Relaxed structures from a DFT study of a regular O atom near the interface of amorphous HfO2 on amorphous InGa3Zn2O8

They can include metastable forms and reference structures, such as a clean host or a free molecule. Learned potentials proposed many of the starting structures, and made any amorphous part.

A reaction's end (Ga30HHf40In10O160Zn20, charge +1), relaxed in r2SCAN:
261
Lattice="11 0 0 0 11 0 0 0 25.96" pbc="T T T"
O 6.208 8.426 0.036
Ga 0.878 4.832 0.158
O 0.649 1.311 0.428
Ga 1.808 9.366 0.543
O 4.521 5.723 0.727
O 4.307 10.986 0.671
O 10.27 5.857 0.942
O 0.383 8.188 0.902
O 3.428 8.447 0.884
Zn 4.789 1.891 0.955
In 9.787 2.399 1.114
O 7.733 9.924 1.283
O 1.814 5.52 1.649
Zn 7.329 0.826 1.686
O 7.208 5.845 1.681
Zn 7.09 7.933 1.75
In 9.806 9.746 1.771
Zn 5.705 4.58 2.034
Ga 4.623 9.753 2.038
O 1.16 10.361 2.012
O 6.185 2.641 2.147
Ga 1.439 1.292 2.163
O 3.191 2.023 2.193
Ga 0.509 6.789 2.263
O 0.617 3.018 2.433
In 3.49 6.739 2.398
O 8.999 7.783 2.432
O 9.434 0.766 2.482
O 8.911 3.68 2.549
Ga 8.912 5.572 2.51
Zn 2.646 3.839 2.705
O 5.245 8.047 2.829
O 5.881 0.075 2.939
O 1.775 7.865 3.099
O 4.248 4.914 3.372
Zn 7.504 2.91 3.6
O 10.596 5.807 3.551
O 3.593 10.159 3.553
Zn 4.202 1.085 3.682
Ga 1.843 9.678 3.676
Ga 0.19 4.096 3.907
O 1.205 0.692 4.105
O 10.057 9.632 4.143
O 8.155 5.905 4.287
In 10.101 0.876 4.531
Ga 6.764 10.647 4.476
O 1.918 4.287 4.572
In 8.844 7.837 4.566
H 10.87 9.297 4.568
Ga 5.335 7.876 4.711
O 6.998 8.871 4.744
O 3.458 6.915 4.881
O 8.036 0.959 4.951
O 10.263 2.992 5.051
O 6.573 3.506 5.12
O 3.688 1.987 5.249
Ga 3.491 5.058 5.162
O 1.46 9.191 5.474
Ga 7.157 5.139 5.586
O 5.894 6.449 5.711
O 5.841 0.258 5.949
In 1.911 1.298 6.027
Ga 2.691 8.006 6.142
Zn 5.036 2.886 6.221
O 4.5 8.688 6.348
O 9.698 7.889 6.461
O 10.819 0.321 6.577
Ga 7.433 1.106 6.765
Ga 10.428 3.428 6.83
O 4.082 4.542 6.844
Zn 10.975 9.303 6.813
Ga 4.721 10.379 7.091
O 1.051 2.689 7.317
O 7.911 5.181 7.29
O 10.513 5.173 7.306
O 2.975 10.953 7.335
Zn 5.632 7.236 7.413
O 6.303 2.313 7.591
O 9.08 2.33 7.572
Ga 9.087 6.614 7.653
O 1.974 7.465 7.731
O 8.302 10.761 7.782
Ga 9.905 0.658 8.215
O 7.383 7.651 8.229
Zn 0.89 5.889 8.334
O 5.762 10.41 8.584
In 7.671 3.601 8.7
O 0.384 9.813 8.694
Ga 4.189 4.665 8.791
O 4.521 6.661 8.88
Ga 7.425 9.427 8.859
Ga 2.191 10.338 8.901
Zn 1.756 2.673 9.031
O 3.758 2.859 9.132
Zn 5.463 1.512 9.189
O 10.18 6.908 9.232
Ga 2.834 7.394 9.463
O 5.988 4.627 9.587
O 2.354 5.465 9.602
O 3.451 9.181 9.579
O 1.939 0.784 9.954
O 9.906 1.012 10.046
O 7.168 2.038 10.098
Ga 10.7 8.697 10.057
O 8.923 9.341 10.136
In 6.304 6.645 10.191
O 8.851 4.162 10.453
O 6.403 8.841 10.479
O 1.328 7.833 10.613
Ga 9.537 5.872 10.705
Ga 4.841 9.88 10.701
O 4.821 0.7 10.785
O 1.13 3.144 10.771
Ga 8.304 0.919 11.022
Zn 0.493 0.455 11.15
In 3.303 2.002 11.209
O 8.126 6.866 11.187
Ga 1.839 4.806 11.434
Zn 7.218 3.46 11.565
O 3.546 4.031 11.674
O 10.965 5.321 11.697
Ga 7.929 8.808 11.695
O 5.059 6.693 11.866
O 0.078 9.608 11.858
In 10.262 3.142 12.029
O 7.671 10.677 12.217
O 4.498 9.362 12.408
O 8.346 2.095 12.508
Ga 4.731 5.067 12.529
Ga 1.133 8.038 12.507
O 10.97 1.288 12.823
O 2.103 6.32 12.825
O 2.793 0.933 12.919
O 6.24 4.14 12.978
Zn 5.681 8.052 13.203
O 1.283 3.723 13.332
O 10.578 7.406 13.406
O 7.582 8.242 13.39
Zn 10.363 10.408 13.471
Zn 3.441 10.223 13.647
O 9.702 4.192 13.82
Hf 0.24 5.519 13.882
Hf 7.404 0.801 14.091
Hf 1.553 1.939 14.104
O 2.097 8.616 14.068
O 4.294 5.239 14.374
Zn 8.915 7.45 14.538
O 5.718 2.024 14.7
Hf 3.174 6.92 14.715
O 8.914 10.668 14.736
Hf 5.741 4.016 15.044
O 4.913 7.937 14.979
O 0.531 10.798 15.049
O 8.456 2.129 15.341
O 6.113 10.611 15.265
O 1.658 5.663 15.372
O 3.023 2.434 15.496
O 3.29 10.573 15.54
O 7.334 5.055 15.602
O 10.071 5.945 15.625
O 0.385 2.201 15.757
Hf 9.137 4.074 15.821
Hf 9.935 0.844 16.104
Hf 4.597 0.982 16.109
O 7.947 7.864 16.165
Hf 1.554 9.459 16.158
Hf 6.166 8.858 16.419
O 2.695 7.669 16.605
O 10.989 8.103 16.705
O 5.401 3.949 17.027
O 10.961 4.117 17.069
Hf 0.686 6.203 17.085
Hf 1.827 2.986 17.152
O 10.13 10.377 17.495
O 5.954 1.211 17.6
O 5.479 7.188 17.556
O 8.443 4.27 17.738
Hf 9.136 8.488 17.738
Hf 6.856 5.631 17.796
O 9.52 1.831 17.881
O 3.497 1.865 17.887
O 4.94 9.718 17.914
O 7.498 9.703 17.884
O 2.139 10.082 17.906
O 2.19 4.817 18.018
Hf 3.688 8.078 18.428
O 1.046 1.776 18.569
O 8.244 6.844 18.691
Hf 5.28 2.842 18.787
Hf 10.059 3.644 18.909
O 10.759 5.758 18.919
O 1.658 7.504 18.988
Hf 10.072 0.414 19.246
Hf 6.409 10.935 19.193
Hf 2.68 0.491 19.312
O 6.082 4.767 19.417
O 10.139 8.432 19.543
O 3.842 6.454 19.669
O 6.921 2.096 19.787
Hf 1.789 5.61 19.919
O 4.637 0.927 19.986
O 3.262 9.418 20.089
O 8.358 10.8 20.11
O 0.77 10.79 20.195
O 0.74 3.888 20.338
O 8.877 4.528 20.299
O 4.185 3.435 20.418
O 9.862 2.075 20.456
Hf 9.468 6.503 20.451
Hf 0.972 8.767 20.5
O 6.132 9.726 20.895
O 2.38 1.576 21.138
Hf 4.755 5.316 21.157
Hf 7.618 3.242 21.273
O 0.409 6.785 21.278
O 8.052 7.674 21.327
Hf 0.575 2.258 21.514
O 2.671 5.585 21.744
Hf 4.377 9.036 21.85
Hf 8.076 9.624 21.786
O 10.249 9.438 21.93
Hf 4.23 1.997 21.976
O 6.65 4.896 21.976
O 5.287 7.167 22.015
O 2.286 8.433 22.137
O 6.243 2.133 22.508
O 9.142 5.729 22.543
O 4.266 10.954 22.523
O 8.732 2.758 22.91
O 4.251 3.954 22.884
Hf 7.226 6.671 22.949
O 0.53 3.431 23.129
Hf 1.638 6.76 23.058
O 0.425 0.914 23.237
O 7.1 8.727 23.448
O 8.641 10.754 23.47
Hf 10.642 10.137 23.715
Hf 9.715 4.301 23.814
O 3.196 1.704 24.024
O 0.378 8.213 23.999
O 4.238 8.91 24.006
Hf 7.133 2.2 24.394
O 3.085 6.322 24.413
O 0.302 5.776 24.502
O 5.786 5.954 24.463
Hf 3.955 10.854 24.55
O 6.097 0.315 24.714
Hf 1.298 2.119 24.679
Hf 4.143 4.452 24.759
O 8.394 6.777 24.784
O 8.047 3.978 24.97
O 1.938 10.343 24.976
Hf 7.485 9.904 25.11
Hf 4.608 7.44 25.323
O 5.453 3.005 25.39
Hf 10.184 7.344 25.367
O 10.689 3.471 25.529
O 2.341 3.787 25.48
O 9.588 9.422 25.457
Zn 7.232 5.497 25.775
O 8.233 1.345 25.926

A reaction's end (Ga30HHf40In10O160Zn20, charge +1), relaxed in r2SCAN:
261
Lattice="11 0 0 0 11 0 0 0 25.96" pbc="T T T"
O 6.227 8.416 0.025
Ga 0.862 4.859 0.154
O 0.62 1.347 0.353
Ga 1.795 9.364 0.499
O 4.245 10.979 0.673
O 4.496 5.746 0.751
O 10.261 5.851 0.937
O 0.447 8.137 0.859
O 3.401 8.445 0.933
Zn 4.773 1.876 0.964
In 9.746 2.434 1.08
O 7.687 9.967 1.309
Zn 7.282 0.853 1.688
O 1.807 5.524 1.664
O 7.167 5.842 1.696
Zn 7.06 7.958 1.758
In 9.776 9.798 1.786
O 1.091 10.414 1.894
Zn 5.679 4.568 2.043
Ga 1.425 1.311 2.073
O 6.218 2.611 2.133
Ga 4.481 9.761 2.095
O 3.171 2.025 2.184
Ga 0.478 6.782 2.241
O 8.994 7.773 2.334
O 0.599 3.012 2.387
O 9.365 0.845 2.464
Ga 8.881 5.614 2.513
In 3.449 6.751 2.468
O 8.934 3.724 2.565
Zn 2.609 3.842 2.682
O 5.205 8.059 2.871
O 5.756 0.046 2.973
O 1.661 7.859 3.186
O 4.216 4.88 3.373
O 3.361 10.137 3.542
Zn 7.548 2.88 3.592
O 10.591 5.804 3.559
Ga 1.516 9.737 3.632
Zn 4.073 1.016 3.705
Ga 0.134 4.06 3.871
O 10.35 9.618 3.942
O 1.204 0.696 4.101
O 8.166 6.038 4.276
Ga 6.744 10.64 4.447
In 10.094 0.772 4.496
In 9.048 7.942 4.472
O 1.875 4.207 4.572
Ga 5.48 7.852 4.706
O 7.105 8.876 4.686
O 8.034 0.929 4.94
O 3.43 6.834 4.92
H 1.144 8.085 4.946
O 10.259 2.936 5.04
O 6.625 3.531 5.096
Ga 3.447 4.983 5.164
O 3.713 1.979 5.276
Ga 7.23 5.165 5.545
O 1.442 8.841 5.513
O 5.896 6.403 5.715
O 5.854 0.225 5.954
In 1.914 1.333 6.014
Zn 5.095 2.902 6.188
Ga 2.889 7.891 6.294
O 4.611 8.654 6.345
O 9.729 7.864 6.434
O 10.844 0.28 6.561
Ga 7.447 1.07 6.759
Ga 10.438 3.413 6.804
Zn 10.919 9.309 6.784
O 4.072 4.503 6.851
Ga 4.733 10.364 7.095
O 2.931 10.811 7.242
O 1.043 2.657 7.336
O 7.951 5.167 7.268
O 10.559 5.154 7.306
Zn 5.719 7.167 7.432
O 6.329 2.295 7.574
O 9.103 2.305 7.562
Ga 9.129 6.595 7.633
O 2.04 7.422 7.813
O 8.327 10.733 7.776
Ga 9.926 0.645 8.208
O 7.436 7.633 8.233
Zn 0.919 5.853 8.381
O 5.774 10.405 8.588
In 7.699 3.582 8.679
O 0.389 9.771 8.679
Ga 4.207 4.633 8.794
O 4.558 6.632 8.882
Ga 7.447 9.408 8.864
Ga 2.195 10.281 8.876
Zn 1.775 2.645 9.037
O 3.779 2.826 9.138
Zn 5.485 1.503 9.188
O 10.21 6.888 9.23
Ga 2.88 7.356 9.538
O 6.014 4.597 9.584
O 2.393 5.43 9.645
O 3.478 9.158 9.581
O 1.969 0.743 9.919
O 9.928 0.988 10.038
O 7.197 2.015 10.078
Ga 10.719 8.679 10.061
O 8.94 9.32 10.142
In 6.324 6.614 10.21
O 8.866 4.146 10.439
O 6.419 8.819 10.473
O 1.349 7.816 10.634
Ga 9.556 5.854 10.699
Ga 4.861 9.87 10.7
O 4.859 0.69 10.799
O 1.151 3.097 10.778
Ga 8.325 0.901 11.02
Zn 0.526 0.445 11.138
In 3.317 1.965 11.213
O 8.146 6.845 11.19
Zn 7.213 3.441 11.543
Ga 1.855 4.752 11.472
O 3.566 3.987 11.701
O 10.98 5.293 11.691
Ga 7.943 8.79 11.7
O 5.043 6.678 11.856
O 0.094 9.598 11.859
In 10.258 3.131 12.028
O 7.688 10.659 12.214
O 4.509 9.348 12.405
O 8.34 2.084 12.499
Ga 4.736 5.052 12.538
Ga 1.137 8.025 12.52
O 10.959 1.275 12.801
O 2.113 6.301 12.843
O 2.767 0.895 12.907
O 6.265 4.147 12.967
Zn 5.681 8.035 13.205
O 1.285 3.704 13.323
O 10.576 7.386 13.396
O 7.583 8.216 13.388
Zn 10.363 10.409 13.462
Zn 3.449 10.202 13.648
O 9.704 4.185 13.819
Hf 0.245 5.506 13.884
Hf 7.397 0.794 14.088
Hf 1.535 1.909 14.104
O 2.095 8.604 14.078
O 4.313 5.231 14.383
Zn 8.906 7.414 14.545
O 5.705 2.022 14.69
Hf 3.175 6.905 14.727
O 8.921 10.671 14.729
Hf 5.774 4.015 15.038
O 4.91 7.933 14.978
O 0.55 10.834 15.044
O 8.431 2.128 15.337
O 6.114 10.609 15.261
O 1.66 5.643 15.381
O 2.991 2.404 15.492
O 3.3 10.557 15.538
O 7.358 5.06 15.594
O 10.075 5.941 15.621
O 0.332 2.25 15.726
Hf 9.155 4.06 15.826
Hf 9.926 0.855 16.099
Hf 4.59 0.984 16.106
O 7.939 7.864 16.167
Hf 1.55 9.465 16.156
Hf 6.161 8.86 16.425
O 2.683 7.667 16.609
O 10.984 8.11 16.695
O 5.411 3.956 17.017
Hf 1.813 3.001 17.142
O 10.96 4.131 17.085
Hf 0.687 6.215 17.09
O 10.136 10.385 17.483
O 5.943 1.216 17.596
O 5.471 7.192 17.556
O 8.44 4.278 17.733
Hf 9.131 8.498 17.736
Hf 6.854 5.639 17.793
O 9.507 1.84 17.872
O 3.492 1.887 17.883
O 4.94 9.722 17.921
O 7.497 9.714 17.88
O 2.147 10.085 17.898
O 2.188 4.827 18.021
Hf 3.678 8.089 18.432
O 1.038 1.776 18.538
O 8.236 6.856 18.692
Hf 5.272 2.853 18.784
Hf 10.047 3.656 18.913
O 10.749 5.777 18.919
O 1.648 7.52 18.99
Hf 10.061 0.418 19.238
Hf 6.399 10.945 19.197
Hf 2.673 0.504 19.304
O 6.081 4.776 19.415
O 10.129 8.455 19.542
O 3.832 6.466 19.672
O 6.91 2.107 19.783
Hf 1.777 5.626 19.922
O 4.626 0.939 19.981
O 3.252 9.428 20.093
O 8.348 10.814 20.108
O 0.765 10.804 20.18
O 0.732 3.899 20.32
O 8.865 4.541 20.299
O 9.856 2.083 20.443
O 4.185 3.45 20.422
Hf 9.455 6.522 20.452
Hf 0.963 8.784 20.506
O 6.123 9.748 20.906
O 2.367 1.599 21.121
Hf 4.739 5.333 21.164
Hf 7.59 3.269 21.268
O 0.398 6.803 21.277
O 8.041 7.7 21.326
Hf 0.559 2.274 21.503
O 2.655 5.602 21.748
Hf 8.073 9.647 21.795
Hf 4.364 9.052 21.859
O 10.245 9.479 21.929
Hf 4.212 2.013 21.978
O 6.631 4.918 21.983
O 5.276 7.186 22.017
O 2.273 8.453 22.147
O 6.222 2.145 22.503
O 9.123 5.756 22.524
O 4.243 10.969 22.522
O 8.703 2.794 22.905
O 4.235 3.972 22.891
Hf 7.211 6.699 22.952
O 0.492 3.47 23.104
Hf 1.622 6.779 23.065
O 0.415 0.939 23.214
O 7.111 8.747 23.462
O 8.637 10.771 23.485
Hf 10.639 10.164 23.725
Hf 9.678 4.341 23.816
O 3.172 1.724 24.011
O 0.329 8.225 23.979
O 4.24 8.924 24.023
Hf 7.106 2.219 24.393
O 3.072 6.352 24.42
O 0.287 5.801 24.498
O 5.763 5.97 24.472
Hf 3.927 10.87 24.547
Hf 1.273 2.179 24.638
O 6.064 0.332 24.72
Hf 4.132 4.479 24.766
O 8.392 6.743 24.776
O 1.911 10.322 24.924
O 8.022 3.983 24.988
Hf 7.47 9.942 25.127
O 5.425 3.018 25.407
Hf 10.165 7.367 25.377
Hf 4.597 7.454 25.358
O 10.664 3.507 25.51
O 2.323 3.82 25.474
O 9.58 9.442 25.492
Zn 7.204 5.51 25.787
O 8.213 1.337 25.893

A reaction's end (Ga30HHf40In10O160Zn20, charge +1), relaxed in r2SCAN:
261
Lattice="11 0 0 0 11 0 0 0 25.96" pbc="T T T"
O 8.21 1.189 0.047
Ga 1.109 4.79 0.073
O 5.749 8.741 0.261
O 0.587 1.195 0.399
Ga 1.699 9.285 0.392
O 0.341 8.037 0.641
O 4.161 10.982 0.632
O 4.366 5.663 0.722
O 9.64 6.025 0.842
O 3.232 8.329 0.808
Zn 4.725 1.818 1.017
In 9.73 2.335 1.155
O 7.876 9.49 1.253
O 1.502 5.603 1.605
In 9.969 9.735 1.566
Zn 7.45 0.409 1.656
O 7.103 5.936 1.735
Zn 6.872 7.872 1.733
Ga 4.548 9.538 1.801
O 1.126 10.239 1.94
Zn 5.582 4.703 2.058
Ga 1.387 1.187 2.152
O 3.118 1.814 2.284
Ga 0.219 6.92 2.264
O 5.67 2.797 2.364
O 8.563 3.512 2.442
In 3.228 6.594 2.384
O 9.389 0.582 2.467
O 0.402 2.757 2.507
Ga 8.796 5.339 2.523
O 5.049 7.852 2.758
O 9.871 8.147 2.895
O 6.045 10.955 2.892
O 1.65 7.793 3.108
O 10.497 5.567 3.384
O 3.592 9.992 3.413
Zn 3.283 3.27 3.476
O 4.212 5.004 3.508
Zn 7.182 2.756 3.584
Zn 4.339 0.772 3.678
Ga 1.794 9.57 3.662
Ga 0.381 4.046 3.821
O 1.111 0.533 4.079
O 8.104 5.963 4.243
Ga 7.024 10.533 4.444
In 10.03 1.001 4.469
Ga 5.2 7.822 4.629
In 8.855 7.856 4.632
O 6.863 8.695 4.576
O 1.998 4.245 4.679
O 7.921 1.297 4.82
O 3.333 7.02 4.939
O 9.014 10.039 4.934
O 10.367 3.034 5.034
O 3.683 1.926 5.102
O 6.42 3.594 5.132
Ga 3.506 5.233 5.296
Ga 7.095 5.19 5.542
O 1.561 9.311 5.533
O 5.712 6.381 5.701
O 5.938 0.182 5.847
H 8.887 10.124 5.903
In 1.874 1.191 5.98
Zn 4.932 2.922 6.217
Ga 2.712 8.111 6.255
O 4.528 8.708 6.394
O 9.78 7.862 6.491
O 10.829 0.366 6.569
Ga 7.403 1.242 6.646
Zn 0.018 9.339 6.727
Ga 10.501 3.442 6.8
O 3.976 4.519 6.931
Ga 4.805 10.409 7.057
O 7.902 5.236 7.241
O 3.071 0.034 7.344
O 1.1 2.649 7.297
O 10.531 5.149 7.401
Zn 5.66 7.28 7.382
O 9.072 2.39 7.515
O 6.25 2.344 7.559
O 8.308 10.802 7.618
Ga 9.13 6.606 7.662
O 2.005 7.46 7.795
Ga 9.881 0.727 8.155
O 7.406 7.699 8.184
Zn 0.928 5.897 8.379
In 7.677 3.647 8.647
O 5.812 10.472 8.575
O 0.453 9.807 8.652
Ga 4.198 4.69 8.847
Ga 7.457 9.478 8.802
O 4.561 6.682 8.884
Ga 2.239 10.366 8.877
Zn 1.787 2.672 9.014
Zn 5.476 1.537 9.187
O 3.787 2.876 9.185
O 10.213 6.938 9.249
Ga 2.88 7.419 9.503
O 6.021 4.645 9.624
O 3.496 9.209 9.566
O 2.404 5.488 9.658
O 1.972 0.79 9.96
O 9.91 1.036 9.988
O 7.197 2.075 10.049
Ga 10.738 8.724 10.012
O 8.948 9.394 10.066
In 6.33 6.687 10.175
O 8.866 4.2 10.425
O 6.433 8.877 10.452
O 1.362 7.865 10.632
Ga 9.562 5.9 10.705
Ga 4.874 9.913 10.685
O 4.874 0.729 10.812
O 1.146 3.162 10.755
Ga 8.324 0.974 10.996
Zn 0.485 0.47 11.099
In 3.324 2.008 11.215
O 8.156 6.915 11.166
Zn 7.222 3.516 11.505
Ga 1.864 4.8 11.46
Ga 7.962 8.862 11.645
O 3.571 4.029 11.726
O 10.975 5.336 11.716
O 5.081 6.701 11.857
O 0.064 9.621 11.851
In 10.27 3.185 12.031
O 7.728 10.722 12.198
O 4.506 9.367 12.38
O 8.352 2.15 12.485
Ga 4.77 5.079 12.536
Ga 1.143 8.061 12.508
O 10.973 1.31 12.779
O 2.123 6.336 12.845
O 2.798 0.949 12.923
O 6.304 4.182 12.979
Zn 5.705 8.075 13.167
O 1.291 3.732 13.318
O 7.599 8.301 13.343
O 10.602 7.412 13.427
Zn 10.382 10.464 13.454
Zn 3.474 10.248 13.621
O 9.721 4.215 13.865
Hf 0.269 5.525 13.902
Hf 7.43 0.844 14.079
Hf 1.537 1.937 14.099
O 2.112 8.639 14.07
O 4.361 5.256 14.395
Zn 8.937 7.503 14.468
O 5.726 2.062 14.704
Hf 3.205 6.926 14.703
O 8.952 10.72 14.731
Hf 5.837 4.05 15.034
O 4.942 7.959 14.95
O 0.59 10.899 15.047
O 6.146 10.646 15.232
O 8.444 2.167 15.362
O 1.713 5.643 15.376
O 2.987 2.395 15.511
O 3.351 10.572 15.519
O 7.418 5.076 15.648
O 0.307 2.327 15.705
O 10.151 5.939 15.675
Hf 9.23 4.077 15.885
Hf 9.951 0.903 16.107
Hf 4.622 1.005 16.11
O 7.989 7.911 16.09
Hf 1.607 9.501 16.123
Hf 6.192 8.889 16.369
O 2.721 7.674 16.593
O 0.045 8.146 16.651
O 5.469 4.007 17.037
Hf 0.766 6.247 17.075
Hf 1.845 3.007 17.159
O 0.011 4.122 17.162
O 5.519 7.224 17.54
O 10.195 10.425 17.477
O 6.01 1.256 17.584
Hf 9.187 8.563 17.627
O 8.491 4.334 17.826
Hf 6.849 5.642 17.778
O 7.552 9.765 17.792
O 3.557 1.905 17.894
O 9.549 1.873 17.907
O 4.984 9.76 17.864
O 2.234 10.064 17.883
O 2.259 4.839 18.015
Hf 3.721 8.116 18.423
O 1.096 1.728 18.513
O 8.254 6.937 18.631
Hf 5.345 2.862 18.796
O 10.806 5.786 18.887
Hf 10.077 3.679 18.979
O 1.688 7.524 18.975
Hf 6.454 10.94 19.144
Hf 10.13 0.435 19.252
Hf 2.743 0.489 19.292
O 6.129 4.812 19.446
O 10.167 8.484 19.457
O 3.883 6.487 19.684
O 6.985 2.167 19.818
Hf 1.832 5.63 19.906
O 4.711 0.925 19.974
O 3.317 9.431 20.086
O 0.848 10.789 20.146
O 8.386 10.813 20.075
Hf 9.494 6.63 20.249
O 0.808 3.884 20.298
O 4.252 3.415 20.431
O 9.931 2.087 20.485
O 9.019 4.633 20.533
Hf 1.016 8.787 20.508
O 6.176 9.612 20.732
O 2.436 1.566 21.127
Hf 4.789 5.295 21.163
O 0.382 6.768 21.257
Hf 7.644 3.28 21.358
Hf 0.649 2.293 21.54
O 8.235 7.583 21.524
O 2.685 5.545 21.725
Hf 8.088 9.596 21.715
Hf 4.452 9.007 21.847
O 10.305 9.492 21.812
Hf 4.287 1.961 21.982
O 6.723 4.948 22.051
O 5.262 7.103 22.059
O 2.319 8.381 22.092
O 4.402 10.912 22.501
O 6.294 2.123 22.551
O 4.311 3.93 22.893
O 8.743 2.768 22.99
Hf 1.623 6.72 23.039
Hf 7.112 6.772 23.089
O 0.413 0.92 23.194
O 0.594 3.405 23.189
O 6.778 8.852 23.243
O 8.625 10.608 23.413
O 9.05 5.946 23.548
Hf 10.705 10.095 23.65
O 0.302 8.136 23.855
O 3.225 1.606 23.967
Hf 9.772 4.169 24.026
O 4.127 8.833 23.983
O 3.085 6.233 24.377
Hf 7.117 2.098 24.481
Hf 4.016 10.784 24.536
O 0.384 5.726 24.577
O 5.839 5.951 24.605
O 6.126 0.211 24.749
Hf 1.346 1.985 24.697
Hf 4.219 4.387 24.787
O 1.855 10.332 24.854
O 7.934 7.54 25.044
Hf 7.51 9.669 25.043
O 8.094 3.838 25.199
Hf 9.984 7.253 25.183
O 5.464 2.899 25.404
Hf 4.485 7.388 25.351
O 9.667 9.499 25.368
O 2.453 3.639 25.474
O 10.788 3.455 25.659
Zn 7.469 5.538 25.838
